Relaxed surfaces of SiSe (Fm-3m)

Miller indices refer to the conventional cell with roughly a = 5.4 Å. A slab's termination, or an adsorbate's site, needn't be the most stable one. Unless it was free, the lattice is the bulk crystal's, which may come from another functional.

A (100) slab (6 Se and 6 Si atoms), relaxed in r2SCAN+rVV10 with the first 4 atoms held:
12
Lattice="3.8352 0 0 0 3.8352 0 0 0 27.4594" pbc="T T F"
Si 0 0 12.374
Se 1.918 1.918 12.374
Se 0 0 15.086
Si 1.918 1.918 15.086
Se 1.918 1.918 6.926
Si 0 0 7.038
Si 1.918 1.918 9.415
Se 0 0 9.517
Se 1.918 1.918 17.943
Si 0 0 18.045
Si 1.918 1.918 20.422
Se 0 0 20.534

A (110) slab (16 Se and 16 Si atoms), relaxed in r2SCAN+rVV10 with the first 12 atoms held:
32
Lattice="5.4238 0 0 0 7.6704 0 0 0 29.2408" pbc="T T F"
Se 0 1.918 12.703
Si 2.712 1.918 12.703
Se 0 5.753 12.703
Si 2.712 5.753 12.703
Si 0 0 14.62
Se 2.712 0 14.62
Si 0 3.835 14.62
Se 2.712 3.835 14.62
Se 0 1.918 16.538
Si 2.712 1.918 16.538
Se 0 5.753 16.538
Si 2.712 5.753 16.538
Se 2.712 0 6.996
Si 0 0 7.143
Si 2.712 1.726 8.733
Si 2.712 5.944 8.733
Se 0 1.826 8.773
Se 0 5.844 8.773
Si 0 0 10.503
Se 2.712 0 10.611
Se 2.712 3.835 10.936
Si 0 3.835 11.01
Si 0 0 18.231
Se 2.712 0 18.305
Se 2.712 3.835 18.629
Si 0 3.835 18.738
Se 0 2.009 20.468
Si 2.712 2.109 20.508
Si 2.712 5.562 20.508
Se 0 5.662 20.468
Si 0 3.835 22.098
Se 2.712 3.835 22.244

A (210) slab (13 Se and 13 Si atoms), relaxed in r2SCAN+rVV10 with the first 10 atoms held:
26
Lattice="5.4238 0 0 -2.7119 6.064 0 0 0 28.4535" pbc="T T F"
Se 0 3.638 11.801
Si 2.712 3.638 11.801
Se 0 0 13.014
Si 2.712 0 13.014
Si 0 2.426 14.227
Se 2.712 2.426 14.227
Se 0 4.851 15.44
Si 2.712 4.851 15.44
Se 0 1.213 16.652
Si 2.712 1.213 16.652
Se 0 5.966 6.999
Si 2.712 6.014 7.133
Si 2.712 2.087 8.036
Se 0 2.206 8.071
Si 0 4.948 9.275
Se 2.712 4.888 9.341
Si 0 1.21 10.404
Se 2.712 1.202 10.418
Si 0 3.641 18.05
Se 2.712 3.649 18.035
Se 0 6.027 19.112
Si 2.712 5.967 19.178
Se 0 2.646 20.382
Si 2.712 2.764 20.418
Si 0 4.901 21.32
Se 2.712 4.949 21.454

A (311) slab (20 Se and 20 Si atoms), relaxed in r2SCAN+rVV10 with the first 18 atoms held:
40
Lattice="6.6427 0 0 2.2142 7.3438 0 0 0 30.2533" pbc="T T F"
Si 4.428 0.668 11.856
Si 5.536 4.34 11.856
Se 6.643 2.003 12.674
Se 7.75 5.675 12.674
Si 2.214 3.338 13.491
Si 3.321 7.01 13.491
Se 3.321 1.001 14.309
Se 4.428 4.673 14.309
Si 5.536 2.337 15.127
Si 6.643 6.009 15.127
Se 0 0 15.944
Se 1.107 3.672 15.944
Si 2.214 1.335 16.762
Si 3.321 5.007 16.762
Se 4.428 2.67 17.58
Se 5.536 6.342 17.58
Si 5.536 0.334 18.397
Si 6.643 4.006 18.397
Si 6.594 0.049 7.208
Se 1.965 1.305 7.771
Se 3.123 5.203 7.784
Si 5.169 6.496 8.453
Si 4.612 2.69 8.752
Se 5.502 0.4 9.461
Se 6.588 3.949 9.469
Si 1.04 1.767 10.094
Si 2.308 5.342 10.143
Se 3.341 3.008 10.918
Se 4.436 6.648 10.935
Se 1.099 1.697 19.318
Se 2.194 5.338 19.335
Si 3.228 3.003 20.11
Si 4.496 6.578 20.159
Se 4.463 0.601 20.792
Se 5.59 4.396 20.785
Si 7.566 5.655 21.501
Si 7.01 1.849 21.8
Se 2.413 3.142 22.469
Se 3.57 7.04 22.483
Si 3.37 0.952 23.045
